Relaxed structures: amorphous SiO2/HfO2 with an oxide layer of 75% La and 25% Ge

Each slab has the added oxide between SiO2 below and HfO2 above. Learned potentials melted, quenched and relaxed it. DFT then relaxed only its middle, for up to 12 steps.

A slab (Ge2Hf24La6O109Si24), relaxed in r2SCAN:
165
Lattice="10.5 0 0 0 10.5 0 0 0 29" pbc="T T F"
O 5.556 5.339 5.154
O 2.915 6.08 5.181
O 3.831 10.454 5.194
O 4.749 7.971 5.275
O 6.627 9.704 5.297
O 1.243 9.675 5.428
O 7.293 3.114 5.706
Si 4.431 6.442 5.66
O 9.223 9.119 5.696
Si 5.069 9.499 5.733
O 1.045 4.351 5.815
O 0.517 7.113 5.813
Si 2.395 0.167 5.992
O 1.891 1.73 6.046
O 9.864 2.401 6.118
Si 1.555 5.878 6.07
Si 6.113 4.17 6.152
Si 0.204 8.68 6.205
Si 7.862 9.688 6.374
Si 0.844 2.901 6.551
O 4.822 3.277 6.625
Si 8.362 2.306 6.684
O 8.015 0.734 6.863
O 4.457 6.346 7.274
O 5.171 9.845 7.332
O 6.718 4.893 7.491
O 2.683 10.059 7.478
O 7.599 8.615 7.589
O 1.917 5.953 7.652
O 0.293 8.938 7.812
Si 4.509 2.993 8.204
O 8.348 3.036 8.155
O 0.941 3.118 8.165
Si 3.371 5.82 8.336
Si 4.021 10.445 8.314
O 3.85 1.557 8.403
Si 7.117 3.914 8.735
O 3.652 4.265 8.754
O 5.873 2.957 9.06
Si 7.502 8.558 9.211
Si 0.074 8.598 9.38
O 6.682 7.217 9.641
O 3.401 6.727 9.665
O 9.025 8.373 9.709
Si 0.886 2.95 9.754
O 4.289 9.998 9.833
O 0.887 7.33 9.955
O 6.844 9.808 9.973
O 7.454 4.681 10.077
O 10.334 1.802 10.163
O 0.618 9.853 10.226
O 2.285 2.533 10.531
O 0.365 4.312 10.486
Si 6.895 6.07 10.738
Si 2.267 7.114 10.78
Si 5.56 10.341 10.868
Si 0.106 0.55 11.141
O 5.754 1.385 11.246
O 5.635 5.716 11.655
O 2.136 5.757 11.735
O 8.171 6.404 11.682
O 2.705 8.207 11.826
O 9.228 0.271 11.9
Si 0.936 4.719 11.948
Si 2.28 2.156 12.144
O 1.288 0.846 12.264
O 5.358 9.531 12.268
La 5.752 3.305 12.427
O 1.459 3.435 12.787
O 3.671 1.994 12.888
O 10.278 5.41 12.877
Si 8.626 5.461 12.895
La 4.439 7.427 13.134
O 8.047 3.984 13.166
Si 8.703 0.271 13.427
O 7.334 1.114 13.649
O 8.766 9.168 13.776
O 8.34 6.393 14.19
La 5.008 0.328 14.331
O 9.717 1.016 14.445
O 4.611 5.479 14.414
Ge 7.817 8.023 14.703
O 6.161 8.408 14.773
O 3.452 9.179 14.79
O 5.852 2.98 14.892
La 1.168 9.785 14.966
Hf 8.234 2.634 15.067
O 10.392 3.36 15.338
O 2.412 1.291 15.488
La 10.468 5.822 15.49
O 2.521 4.178 15.689
O 1.388 7.529 15.664
Ge 1.476 2.78 15.8
Hf 4.559 4.27 15.882
O 8.792 7.821 16.127
O 8.162 4.355 16.186
O 7.713 1.33 16.426
La 3.301 7.928 16.985
O 4.67 5.783 17.345
O 1.817 9.834 17.393
O 1.357 2.333 17.511
O 4.3 2.55 17.538
O 4.469 10.006 17.559
O 9.916 6.068 17.8
O 9.741 9.719 17.811
Hf 2.938 0.965 17.864
O 9.248 2.665 18.145
Hf 8.402 4.546 18.124
Hf 8.63 7.918 18.096
Hf 8.352 0.753 18.192
O 7.236 9.314 18.376
O 7.366 6.437 18.613
O 6.604 4.062 18.767
O 1.712 7.746 19.026
O 6.686 1.13 19.241
O 1.561 4.38 19.246
Hf 5.476 5.943 19.173
Hf 0.663 9.606 19.239
Hf 5.513 9.805 19.246
Hf 0.425 2.679 19.324
Hf 5.293 2.666 19.285
Hf 0.656 6.07 19.444
O 1.663 0.896 19.481
O 4.748 7.868 19.528
O 9.652 0.816 19.841
O 4.201 0.895 19.755
O 9.721 7.924 19.808
O 4.35 4.403 19.875
O 9.583 4.478 19.864
O 5.554 2.641 21.45
O 0.304 2.641 21.452
O 0.305 6.141 21.454
O 5.555 6.143 21.451
O 0.308 9.636 21.456
O 5.556 9.639 21.452
O 3.028 2.649 21.645
O 8.277 2.64 21.644
O 8.278 6.144 21.648
O 3.026 6.152 21.647
O 3.028 9.647 21.647
O 8.279 9.641 21.647
Hf 4.143 0.897 21.933
Hf 9.393 0.892 21.934
Hf 4.143 4.4 21.933
Hf 9.393 4.392 21.934
Hf 4.145 7.898 21.936
Hf 9.397 7.893 21.939
Hf 1.557 2.647 23.035
Hf 6.805 2.64 23.034
Hf 1.557 6.148 23.039
Hf 6.808 6.142 23.037
Hf 1.56 9.645 23.04
Hf 6.809 9.641 23.037
O 0.262 0.897 23.409
O 5.51 0.895 23.408
O 0.261 4.398 23.409
O 5.511 4.396 23.408
O 0.266 7.892 23.415
O 5.516 7.893 23.41
O 2.703 0.899 23.458
O 7.953 0.891 23.458
O 2.704 4.399 23.46
O 7.953 4.39 23.457
O 2.709 7.9 23.466
O 7.957 7.893 23.464

A slab (Ge2Hf24La6O109Si24), relaxed in r2SCAN:
165
Lattice="10.5 0 0 0 10.5 0 0 0 29" pbc="T T F"
O 7.792 6.409 5.195
O 9.318 0.576 5.309
O 6.5 4.325 5.348
O 5.131 6.697 5.303
O 0.735 9.336 5.333
O 4.4 3.028 5.385
O 9.634 3.344 5.479
O 7.236 1.981 5.634
O 1.735 3.892 5.57
O 2.828 7.731 5.592
O 10.344 5.91 5.686
Si 6.416 5.857 5.77
O 9.013 8.357 5.949
Si 8.843 1.992 5.969
Si 5.953 2.95 5.95
Si 9.833 9.723 6.045
Si 0.259 4.372 6.089
Si 9.035 6.769 6.151
Si 2.049 9.017 6.19
Si 3.193 3.701 6.298
O 2.794 10.474 6.298
Si 3.943 6.858 6.406
O 3.531 5.275 6.779
O 3.059 2.506 7.421
O 6.294 5.914 7.399
O 9.304 1.963 7.538
O 5.747 2.725 7.539
O 4.352 7.884 7.642
O 9.842 10.011 7.645
Si 2.815 0.906 7.65
O 0.318 4.396 7.717
O 8.743 6.346 7.723
O 1.593 8.544 7.673
O 1.346 0.961 8.341
Si 10.226 0.905 8.372
O 3.918 0.04 8.536
Si 7.461 5.685 8.501
O 7.516 4.09 8.818
Si 4.11 8.929 8.919
Si 6.13 3.234 9.021
O 1.475 6.379 9.025
Si 1.439 7.961 9.14
Si 0.847 4.902 9.161
O 4.852 4.031 9.641
O 2.09 4.001 9.683
O 0.038 8.443 9.791
O 2.806 8.506 9.841
O 5.413 8.744 9.841
O 9.814 0.903 9.914
O 6.63 2.013 9.943
O 7.683 6.225 10.036
O 10.09 4.974 10.178
Si 3.473 4.101 10.573
O 7.888 8.936 10.554
Si 9.386 8.477 10.921
Si 8.883 5.645 11.051
Si 6.35 9.095 11.102
O 3.41 5.581 11.31
O 6.075 0.125 11.537
Si 9.779 0.732 11.495
Si 6.814 1.545 11.465
O 3.508 2.943 11.653
O 9.464 7.073 11.72
O 9.922 9.643 11.95
O 8.363 1.333 11.974
O 8.449 4.684 12.22
O 0.45 1.472 12.279
O 6.054 8.279 12.467
O 6.291 2.551 12.585
Si 3.165 5.98 12.864
O 3.509 7.583 13.127
O 1.618 5.881 13.409
La 4.275 2.439 13.677
O 4.025 4.978 13.812
Ge 4.875 8.615 13.774
Si 0.605 1.443 13.904
La 0.793 8.144 13.926
La 7.946 3.466 14.034
O 4.292 10.254 14.036
O 2.046 2.063 14.276
O 0.673 10.431 14.467
O 10.059 2.479 14.56
O 7.19 5.589 14.951
O 5.631 7.95 15.246
La 1.24 4.308 15.267
O 9.702 7.29 15.292
O 6.029 3.124 15.6
O 2.468 8.346 15.641
Ge 8.571 6.088 15.841
La 2.714 0.194 15.942
La 4.887 5.498 15.857
O 3.194 3.48 16.055
O 9.383 4.529 16.126
O 4.859 10.073 16.998
Hf 6.107 8.664 17.176
O 2.868 5.817 17.338
O 7.995 6.851 17.374
O 8.023 9.468 17.377
O 1.376 1.53 17.47
O 8.009 1.699 17.486
O 0.809 9.406 17.456
Hf 6.185 2.736 17.555
O 0.61 6.859 17.648
Hf 2.424 7.852 17.561
O 4.347 1.775 17.695
O 0.902 3.959 17.691
O 4.637 7.412 17.757
Hf 9.663 8.351 17.903
Hf 2.805 3.105 18.028
Hf 9.473 3.183 17.971
O 7.594 4.125 18.133
O 4.968 4.307 18.082
O 2.846 9.679 18.74
Hf 1.035 0.336 19.039
Hf 7.933 0.321 19.049
Hf 4.521 0.296 19.08
Hf 1.019 5.509 19.119
Hf 4.255 5.87 19.136
O 6.203 9.613 19.148
Hf 7.976 5.778 19.202
O 9.687 4.569 19.397
O 9.683 9.767 19.353
O 6.241 1.69 19.504
O 9.754 1.786 19.465
O 2.688 1.636 19.642
O 2.713 4.437 19.557
O 6.186 6.592 19.618
O 2.556 7.047 19.61
O 9.511 7.114 19.582
O 0.923 0.547 21.248
O 4.42 0.548 21.248
O 7.921 0.549 21.25
O 0.923 5.799 21.24
O 4.423 5.8 21.24
O 7.924 5.8 21.242
O 0.923 3.074 21.438
O 4.42 3.074 21.435
O 7.921 3.075 21.438
O 0.922 8.326 21.438
O 4.428 8.327 21.437
O 7.926 8.328 21.434
Hf 2.671 1.957 21.73
Hf 6.17 1.96 21.728
Hf 9.671 1.959 21.729
Hf 2.675 7.211 21.721
Hf 6.176 7.211 21.721
Hf 9.673 7.21 21.724
Hf 0.924 4.546 22.826
Hf 4.422 4.547 22.824
Hf 7.923 4.547 22.826
Hf 0.923 9.794 22.832
Hf 4.425 9.794 22.831
Hf 7.924 9.795 22.831
O 2.67 0.587 23.206
O 6.168 0.592 23.204
O 9.674 0.59 23.204
O 6.17 3.401 23.25
O 2.671 5.84 23.193
O 6.173 5.842 23.195
O 9.675 5.84 23.198
O 2.673 3.397 23.255
O 9.671 3.399 23.253
O 2.675 8.645 23.251
O 6.178 8.648 23.253
O 9.671 8.646 23.256

A slab (Ge2Hf24La6O109Si24), relaxed in r2SCAN:
165
Lattice="10.5 0 0 0 10.5 0 0 0 29" pbc="T T F"
O 3.676 7.601 5.004
O 3.082 10.198 5.138
O 5.307 5.463 5.219
O 2.122 2.226 5.301
O 2.661 4.949 5.295
O 0.123 4.007 5.496
O 5.762 9.239 5.511
Si 3.829 6.07 5.601
O 0.396 0.261 5.729
O 7.292 7.121 5.744
Si 4.127 9.036 5.683
O 7.866 4.524 5.753
O 8.358 9.813 5.808
Si 1.979 0.696 5.877
O 8.884 2.026 5.854
Si 1.704 3.715 5.857
Si 6.698 5.622 6.1
Si 9.169 3.607 6.178
Si 7.172 8.71 6.177
Si 9.377 0.523 6.306
O 3.804 6.419 7.184
O 4.008 9.13 7.3
O 2.336 0.606 7.471
O 1.901 3.538 7.46
O 6.119 5.39 7.652
O 9.402 3.874 7.763
O 7.287 8.563 7.811
O 9.405 0.626 7.933
O 8.967 6.445 8.047
Si 3.455 10.267 8.295
Si 4.685 5.792 8.375
Si 9.754 5.168 8.668
O 0.86 5.498 8.72
Si 8.414 7.812 8.722
O 4.608 0.813 8.818
Si 2.023 4.332 8.849
O 3.608 4.748 9.062
O 7.216 0.414 9.161
Si 8.8 0.096 9.301
O 9.311 9.021 9.304
O 4.936 6.971 9.4
O 2.918 9.55 9.656
Si 5.789 0.326 9.872
O 1.483 3.324 9.997
O 7.528 7.372 10.022
O 9.369 5.11 10.258
Si 5.987 7.68 10.353
O 5.659 9.267 10.408
O 9.228 0.857 10.646
O 0.915 10.185 11.058
O 5.744 1.218 11.217
Si 2.466 9.848 11.19
O 0.683 6.815 11.367
Si 1.419 3.246 11.623
Si 10.052 5.632 11.671
Si 10.318 0.581 11.828
O 5.8 6.989 11.788
O 3.375 0.476 11.916
O 2.995 3.365 11.973
O 0.646 1.938 12.186
O 0.526 4.439 12.24
O 2.508 8.623 12.255
O 3.197 6.293 12.37
Si 4.827 0.903 12.537
Si 1.796 7.149 12.501
O 9.066 6.047 12.851
Si 4.735 6.404 12.878
O 9.633 10.387 13.103
O 5.035 4.828 13.239
Si 3.889 3.634 13.293
O 4.778 2.268 13.452
O 5.484 10.311 13.509
La 7.318 8.721 13.625
O 1.205 7.115 13.986
O 5.154 7.387 14.082
O 2.781 3.949 14.399
La 9.704 5.82 15.165
O 7.934 7.292 15.207
La 2.947 8.607 15.162
O 3.362 0.791 15.384
O 7.624 10.248 15.386
La 9.876 0.23 15.508
O 3.48 6.457 15.825
La 5.708 0.85 15.875
Ge 2.88 4.846 15.932
La 6.042 6.102 16.015
O 0.805 1.838 16.179
O 7.89 4.522 16.252
O 0.929 9.223 16.278
O 4.432 4.078 16.418
O 1.177 4.685 16.366
O 4.743 9.229 16.417
Ge 2.357 1.34 16.644
O 2.792 2.576 17.891
O 2.547 0.096 17.987
O 6.194 2.58 17.964
O 9.648 2.737 18.078
O 9.72 5.248 18.096
O 6.322 7.812 18.078
O 9.625 7.936 18.102
O 9.596 10.46 18.083
Hf 7.974 3.919 18.212
O 6.148 5.157 18.221
O 2.739 8.039 18.16
O 6.287 10.407 18.18
Hf 0.846 3.964 18.317
O 2.78 5.088 18.305
Hf 0.901 9.062 18.342
Hf 4.568 9.013 18.401
Hf 4.514 3.853 18.475
Hf 7.968 9.07 18.551
Hf 9.688 1.322 19.616
Hf 2.683 1.248 19.718
Hf 6.237 1.294 19.658
Hf 2.724 6.543 19.678
Hf 6.25 6.48 19.74
Hf 9.702 6.512 19.674
O 0.998 2.394 19.753
O 7.927 2.386 19.83
O 0.944 7.601 19.837
O 4.435 2.354 19.879
O 4.519 7.578 19.886
O 7.976 5.104 20.043
O 7.963 7.674 20.015
O 4.38 10.32 20.035
O 0.899 5.087 20.084
O 0.965 10.342 20.057
O 7.974 10.355 20.13
O 4.516 5.083 20.171
O 2.706 0.979 21.78
O 6.206 0.982 21.775
O 9.697 0.982 21.777
O 2.708 6.231 21.785
O 6.21 6.234 21.786
O 9.699 6.232 21.788
O 2.71 3.702 21.973
O 6.207 3.705 21.979
O 9.705 3.706 21.976
O 2.709 8.952 21.976
O 6.212 8.952 21.979
O 9.708 8.952 21.976
Hf 0.959 4.819 22.265
Hf 4.459 4.819 22.267
Hf 7.957 4.822 22.27
Hf 0.958 10.067 22.262
Hf 4.461 10.066 22.26
Hf 7.958 10.068 22.26
Hf 2.708 2.23 23.363
Hf 6.207 2.228 23.363
Hf 9.704 2.231 23.362
Hf 2.709 7.482 23.368
Hf 6.21 7.481 23.373
Hf 9.708 7.482 23.372
O 0.951 0.934 23.733
O 4.46 0.932 23.733
O 7.953 0.935 23.734
O 0.96 6.185 23.74
O 4.459 6.184 23.742
O 0.959 3.375 23.785
O 4.456 3.374 23.792
O 7.956 3.377 23.793
O 7.956 6.185 23.75
O 0.959 8.628 23.791
O 4.459 8.627 23.79
O 7.961 8.63 23.795

A slab (Ge2Hf24La6O109Si24), relaxed in r2SCAN:
165
Lattice="10.5 0 0 0 10.5 0 0 0 30" pbc="T T F"
O 2.317 4.683 5.447
O 4.77 3.497 5.64
O 10.159 4.002 5.609
O 4.715 6.122 5.718
O 7.372 3.883 5.999
Si 3.841 4.795 6.039
O 1.594 2.268 6.221
Si 1.159 3.825 6.236
O 6.919 7.622 6.251
O 6.469 1.469 6.473
Si 6.066 3.047 6.523
O 2.811 0.039 6.593
Si 8.874 3.632 6.561
O 8.157 9.908 6.594
Si 5.41 7.195 6.728
O 4.389 8.449 6.795
O 8.982 2.022 6.854
O 9.612 7.793 7.008
Si 8.081 8.376 7.135
Si 7.846 0.887 7.15
Si 2.26 1.358 7.37
Si 3.17 9.232 7.486
O 3.602 4.779 7.638
O 1.856 8.238 7.653
O 1.033 4.197 7.822
O 8.996 4.578 7.883
O 5.712 3.369 8.095
Si 0.318 7.854 8.129
O 3.384 2.216 8.182
O 5.585 6.609 8.242
O 1.217 0.791 8.472
Si 4.162 3.597 8.581
O 7.768 0.681 8.736
Si 10.361 4.846 8.736
O 7.567 8.204 8.694
O 0.245 6.421 8.902
O 3.718 9.927 8.863
O 10.392 9.069 9.105
Si 6.664 6.978 9.405
Si 0.593 10.428 9.703
O 3.861 4.141 10.034
O 7.47 5.628 9.977
O 0.106 4.062 10.092
Si 3.893 0.347 10.246
O 5.267 1.101 10.392
O 10.147 1.144 10.389
O 2.653 1.425 10.599
O 5.813 7.517 10.693
La 7.462 0.818 10.922
Si 10.195 2.734 10.889
O 1.425 9.63 10.877
O 8.585 3.119 11.006
Si 7.529 4.435 11.132
O 6.12 3.635 11.166
Si 4.586 4.091 11.454
O 3.249 7.562 11.63
O 3.818 9.945 11.651
Si 4.793 7.117 11.921
Si 2.505 8.993 11.917
Si 2.34 2.109 12.051
O 0.825 2.752 12.054
O 4.681 5.524 12.135
O 3.633 3.114 12.329
O 7.885 5.109 12.507
O 6.7 9.945 12.69
O 2.388 1.133 13.293
O 7.046 2.226 13.283
O 8.389 7.503 13.273
O 5.497 7.61 13.312
O 1.753 8.846 13.345
O 9.186 0.573 13.356
Ge 7.016 8.538 13.582
La 4.937 1.107 13.661
Si 8.377 5.942 13.802
O 9.882 5.401 14.084
Si 8.174 1.506 14.188
La 0.533 0.993 14.852
O 3.24 7.26 14.922
Si 1.98 8.206 14.852
O 9.061 2.575 15.049
O 7.31 5.677 14.993
O 4.758 3.15 15.05
O 4.398 10.128 15.127
O 7.232 0.858 15.422
O 1.919 4.536 15.396
Ge 0.499 5.532 15.425
O 0.704 7.319 15.428
O 7.056 8.582 15.352
La 6.866 3.543 15.861
O 1.873 9.475 15.871
La 5.162 7.15 15.956
O 2.353 1.724 16.136
Hf 3.315 3.443 16.423
O 9.723 10.224 16.488
Hf 7.857 9.839 16.725
Hf 3.499 0.096 16.781
O 10.173 5.263 16.928
O 4.896 4.917 17.129
O 4.59 1.833 17.388
O 4.662 8.914 17.447
La 0.392 8.628 17.86
O 6.787 0.106 18.244
O 8.444 8.466 18.236
O 2.233 3.882 18.329
O 2.144 10.223 18.376
O 7.033 3.506 18.465
O 1.766 6.798 18.47
Hf 0.476 5.074 18.734
O 6.271 6.978 18.706
Hf 5.859 1.745 18.987
Hf 5.569 5.064 19.013
Hf 5.613 9.055 19.21
O 9.932 3.532 19.485
O 9.772 6.464 19.564
O 4.665 0.353 19.79
O 4.746 3.252 19.791
Hf 7.998 7.205 19.902
O 4.026 5.596 20.077
Hf 2.86 3.592 20.231
Hf 2.625 7.042 20.25
O 3.977 8.515 20.174
Hf 2.745 10.371 20.247
Hf 8.191 3.51 20.269
O 7.148 5.277 20.531
O 2.046 1.775 20.646
O 7.101 1.901 20.64
O 1.57 5.194 20.693
O 6.957 8.716 20.697
O 1.489 8.779 20.685
O 2.926 0.029 22.366
O 8.178 0.023 22.374
O 2.924 3.531 22.37
O 8.175 3.528 22.374
O 2.92 7.038 22.368
O 8.172 7.027 22.373
O 0.401 0.03 22.561
O 5.652 0.029 22.567
O 0.399 3.531 22.562
O 5.652 3.53 22.568
O 0.396 7.032 22.562
O 5.647 7.03 22.565
Hf 1.517 1.78 22.852
Hf 6.767 1.779 22.86
Hf 1.513 5.283 22.853
Hf 6.764 5.281 22.858
Hf 1.516 8.781 22.85
Hf 6.765 8.779 22.858
Hf 4.18 0.028 23.952
Hf 9.435 0.026 23.954
Hf 4.18 3.529 23.955
Hf 9.432 3.528 23.955
Hf 4.177 7.031 23.953
Hf 9.43 7.029 23.954
O 2.888 1.782 24.323
O 8.141 1.781 24.329
O 2.884 5.285 24.324
O 8.138 5.281 24.328
O 2.887 8.786 24.324
O 8.138 8.778 24.331
O 0.081 1.778 24.375
O 5.328 1.779 24.38
O 0.078 5.28 24.377
O 5.325 5.28 24.381
O 0.08 8.78 24.377
O 5.328 8.777 24.38

A slab (Ge2Hf24La6O109Si24), relaxed in r2SCAN:
165
Lattice="10.5 0 0 0 10.5 0 0 0 29" pbc="T T F"
O 1.498 8.148 5.002
O 4.139 8.991 5.132
O 9.318 9.075 5.104
O 3.448 6.298 5.422
O 6.758 9.815 5.371
Si 2.994 7.885 5.605
Si 0.307 8.926 5.793
O 0.81 10.486 5.896
Si 8.231 9.89 6.03
Si 5.265 9.789 6.058
O 5.073 0.924 6.232
O 8.931 0.849 6.421
O 4.364 3.748 6.463
O 0.397 2.699 6.674
Si 3.603 5.219 6.683
Si 0.012 1.104 6.785
Si 4.455 2.186 7.069
O 2.082 4.79 7.113
O 2.825 8.132 7.213
O 10.45 8.149 7.211
O 2.952 1.601 7.268
O 5.263 8.869 7.435
O 8.076 9.159 7.463
Si 1.056 3.74 7.783
O 4.382 6.175 7.79
O 8.307 6.559 7.882
Si 9.045 8.014 8.041
Si 4.171 7.804 8.071
O 0.596 0.721 8.283
O 5.297 2.321 8.468
Si 2.056 1.378 8.601
O 6.665 4.502 8.583
O 10.365 4.466 8.589
O 1.799 2.953 8.998
Si 7.521 5.753 9.056
Si 6.274 3.19 9.41
O 7.721 2.459 9.655
O 6.364 6.639 9.714
O 4.274 8.06 9.679
O 8.714 8.255 9.661
O 2.766 0.632 9.811
O 0.585 6.595 9.839
Si 10.212 5.196 10.028
O 8.622 5.42 10.207
O 7.373 0.015 10.254
O 0.432 9.166 10.515
Si 8.151 1.374 10.743
O 5.547 3.659 10.734
Si 5.35 7.345 10.693
Si 7.822 9.055 10.744
O 9.742 0.993 10.857
Si 0.862 7.693 10.996
O 6.467 8.374 11.404
O 0.217 4.58 11.466
O 2.378 7.95 11.494
Si 10.2 10.134 11.611
O 4.578 6.476 11.825
La 3.106 10.482 11.91
O 8.808 9.306 12.044
O 4.941 1.297 12.105
O 7.79 1.842 12.238
La 3.965 3.731 12.237
O 0.133 7.065 12.352
O 2.371 5.652 12.451
Si 0.736 5.534 12.719
Si 3.205 7.156 12.729
O 0.717 10.194 12.831
Ge 6.318 1.531 13.127
O 4.197 8.538 13.066
O 2.671 2.108 13.44
O 5.968 3.18 13.725
La 6.295 8.452 14.05
O 6.601 0.132 14.079
O 0.308 5.159 14.214
O 2.373 7.27 14.179
O 4.324 5.009 14.363
O 6.884 5.633 14.589
Si 5.778 4.439 14.787
La 0.576 8.827 14.827
Si 2.468 1.758 14.988
O 1.067 0.903 15.173
O 3.661 0.657 15.389
La 8.838 5.311 15.732
La 2.48 5.518 15.792
O 9.375 7.599 15.908
O 2.354 3.004 16.015
O 5.201 8.902 16.018
O 9.36 2.844 16.103
O 9.39 10.239 16.072
Ge 10.146 1.29 16.151
O 5.879 3.808 16.243
O 2.48 8.951 16.216
Si 3.859 9.789 16.235
O 1.197 6.726 17.507
O 7.333 7.198 17.681
Hf 9.03 8.545 17.714
O 0.409 1.615 17.767
O 3.649 4.648 17.816
O 0.5 4.254 17.915
O 7.849 4.56 17.869
O 4.017 7.282 17.928
O 7.38 9.722 17.921
O 4 9.929 17.883
O 7.517 2.006 17.999
O 4.094 2.099 18
O 0.456 9.327 18.032
Hf 5.834 3.139 18.126
Hf 2.285 3.081 18.187
Hf 5.756 8.386 18.218
Hf 9.267 3.086 18.344
Hf 2.241 8.304 18.275
O 9.404 6.936 19.099
Hf 0.593 5.743 19.346
Hf 4.005 5.824 19.428
Hf 7.598 5.89 19.364
Hf 0.457 0.319 19.463
Hf 7.504 0.546 19.473
Hf 4.036 0.675 19.517
O 2.169 1.621 19.593
O 5.769 4.43 19.703
O 5.812 6.936 19.673
O 9.317 1.65 19.752
O 5.787 1.681 19.762
O 2.247 6.917 19.802
O 9.183 9.635 19.84
O 2.26 4.346 19.882
O 9.296 4.46 19.923
O 2.274 9.632 19.887
O 5.681 9.639 19.87
O 3.996 0.278 21.545
O 0.512 5.535 21.546
O 4.012 5.531 21.549
O 0.511 0.285 21.551
O 7.515 0.28 21.55
O 7.494 5.534 21.551
O 0.506 3.012 21.748
O 4.005 3.002 21.732
O 7.5 3.007 21.738
O 0.511 8.258 21.738
O 4.009 8.254 21.74
O 7.512 8.258 21.748
Hf 2.259 4.125 22.029
Hf 5.751 4.127 22.033
Hf 9.253 4.123 22.031
Hf 2.259 9.375 22.031
Hf 5.758 9.369 22.03
Hf 9.262 9.376 22.037
Hf 0.507 1.539 23.134
Hf 4.003 1.538 23.127
Hf 7.503 1.541 23.129
Hf 0.511 6.791 23.129
Hf 4.008 6.787 23.133
Hf 7.507 6.787 23.135
O 2.255 0.247 23.506
O 5.753 0.247 23.493
O 9.261 0.249 23.508
O 2.26 5.498 23.5
O 5.753 5.495 23.511
O 9.256 5.497 23.497
O 2.26 2.689 23.557
O 5.75 2.688 23.557
O 9.249 2.688 23.556
O 2.258 7.939 23.559
O 5.757 7.937 23.56
O 9.263 7.937 23.56

A slab (Ge2Hf24La6O109Si24), relaxed in r2SCAN:
165
Lattice="10.5 0 0 0 10.5 0 0 0 30" pbc="T T F"
O 9.98 6.447 5.427
O 8.835 9.25 5.447
O 1.002 4.284 5.773
O 8.344 1.584 5.854
Si 9.176 7.733 6.065
O 4.013 0.08 6.228
O 3.7 4.014 6.19
O 8.813 4.104 6.168
O 5.351 8.254 6.221
O 2.123 1.965 6.294
Si 10.143 5.045 6.267
O 7.734 7.048 6.257
Si 8.335 0.041 6.376
O 6.27 3.27 6.439
Si 2.203 3.553 6.599
Si 7.845 2.907 6.689
O 1.362 9.98 6.652
O 6.756 10.362 6.716
O 5.545 5.747 6.809
Si 5.262 9.753 6.845
Si 2.582 0.539 6.881
Si 6.294 7.138 6.938
Si 5.084 4.227 7.007
O 10.095 8.07 7.362
O 9.394 0.018 7.632
Si 0.196 9.522 7.717
O 10.331 5.324 7.869
O 1.98 3.914 8.187
O 7.871 2.614 8.304
O 4.989 9.603 8.432
O 2.798 0.661 8.48
O 6.611 7.559 8.486
O 4.756 4.007 8.576
Si 0.583 4.335 8.916
O 10.26 2.956 9.089
O 0.914 9.46 9.166
Si 6.026 8.752 9.389
Si 8.726 2.951 9.615
Si 2.84 0.951 10.04
Si 4.343 3.772 10.102
O 3.614 2.357 10.185
O 7.335 9.509 10.189
O 8.416 4.404 10.276
O 0.882 4.963 10.341
O 3.442 4.968 10.746
O 8.54 1.821 10.786
O 5.407 8.283 10.812
O 3.526 10.246 10.848
O 1.51 1.269 11.031
O 5.673 3.664 11.007
La 10.075 10.02 10.963
Si 2.008 4.928 11.514
Si 6.508 9.236 11.653
Si 8.674 4.89 11.825
O 9.54 6.215 11.877
O 5.789 0.143 12.046
Si 4.183 10.485 12.338
Si 8.501 2.128 12.443
O 1.959 3.556 12.363
O 0.263 8.503 12.368
Si 2.034 1.953 12.519
Si 6.158 3.859 12.518
O 7.217 5.112 12.539
O 1.629 6.178 12.463
O 9.331 3.564 12.568
O 3.561 1.429 12.797
Si 0.204 6.957 12.772
O 7.149 8.502 12.883
O 7.016 2.552 12.979
O 9.079 0.817 13.103
O 3.988 9.276 13.356
O 4.962 4.157 13.538
O 1.129 1.395 13.674
O 10.239 6.745 14.295
La 5.472 8.033 14.489
Si 4.705 4.217 15.149
La 10.421 0.456 15.235
O 3.107 4.17 15.393
O 5.43 5.568 15.712
O 5.93 10.075 15.685
O 8.691 8.991 15.901
O 5.398 2.973 15.951
O 0.984 8.777 16.03
Hf 9.954 7.252 16.151
O 3.916 8.087 16.251
O 8.31 1.241 16.445
Ge 7.488 10.148 16.407
La 7.511 3.844 16.513
O 0.86 2.242 16.573
O 0.879 5.838 16.743
O 8.439 6.08 16.698
Hf 1.805 3.988 16.787
Ge 2.501 8.852 16.859
O 2.594 0.021 17.435
La 4.808 1.125 17.603
La 4.746 6.392 18.051
O 6.931 10.257 18.129
O 2.798 2.61 18.262
O 6.693 4.985 18.31
O 2.699 5.083 18.321
O 6.718 2.442 18.417
O 9.985 7.702 18.404
O 2.55 7.907 18.421
O 10.002 10.482 18.401
O 6.637 7.681 18.492
Hf 1.129 1.284 18.624
O 9.884 2.519 18.607
O 9.934 5.188 18.713
Hf 8.335 1.167 18.881
Hf 1.109 6.304 18.934
Hf 8.206 6.337 18.859
O 4.671 10.093 19.526
Hf 3.055 3.74 20.04
Hf 6.385 3.735 20.034
O 4.707 4.91 19.974
Hf 6.459 9.004 19.957
Hf 10.014 9.067 19.98
O 1.406 10.188 19.983
Hf 3.069 9.028 20.117
Hf 9.921 3.808 20.152
O 8.233 10.167 20.273
O 1.236 2.339 20.421
O 1.274 4.891 20.383
O 8.113 4.909 20.365
O 4.697 2.432 20.473
O 8.213 2.372 20.544
O 1.161 7.659 20.522
O 4.715 7.745 20.484
O 8.305 7.664 20.474
O 2.968 3.546 22.156
O 9.969 3.547 22.152
O 6.473 3.55 22.158
O 2.983 8.8 22.163
O 6.479 8.801 22.168
O 9.974 8.796 22.165
O 9.974 1.023 22.347
O 2.974 1.024 22.353
O 6.475 1.027 22.359
O 2.974 6.276 22.35
O 6.474 6.277 22.358
O 9.974 6.276 22.351
Hf 1.223 2.141 22.637
Hf 4.723 2.142 22.644
Hf 8.226 2.142 22.64
Hf 1.225 7.392 22.645
Hf 4.726 7.393 22.65
Hf 8.226 7.396 22.65
Hf 2.97 4.806 23.737
Hf 6.473 4.807 23.742
Hf 9.972 4.805 23.735
Hf 2.975 10.058 23.744
Hf 6.476 10.059 23.749
Hf 9.976 10.06 23.743
O 1.221 3.517 24.106
O 4.721 3.516 24.111
O 8.223 3.518 24.109
O 1.228 8.767 24.114
O 4.726 8.769 24.119
O 8.226 8.768 24.122
O 1.222 0.71 24.168
O 4.722 0.709 24.173
O 8.229 0.71 24.17
O 1.223 5.956 24.166
O 4.72 5.956 24.173
O 8.225 5.957 24.17
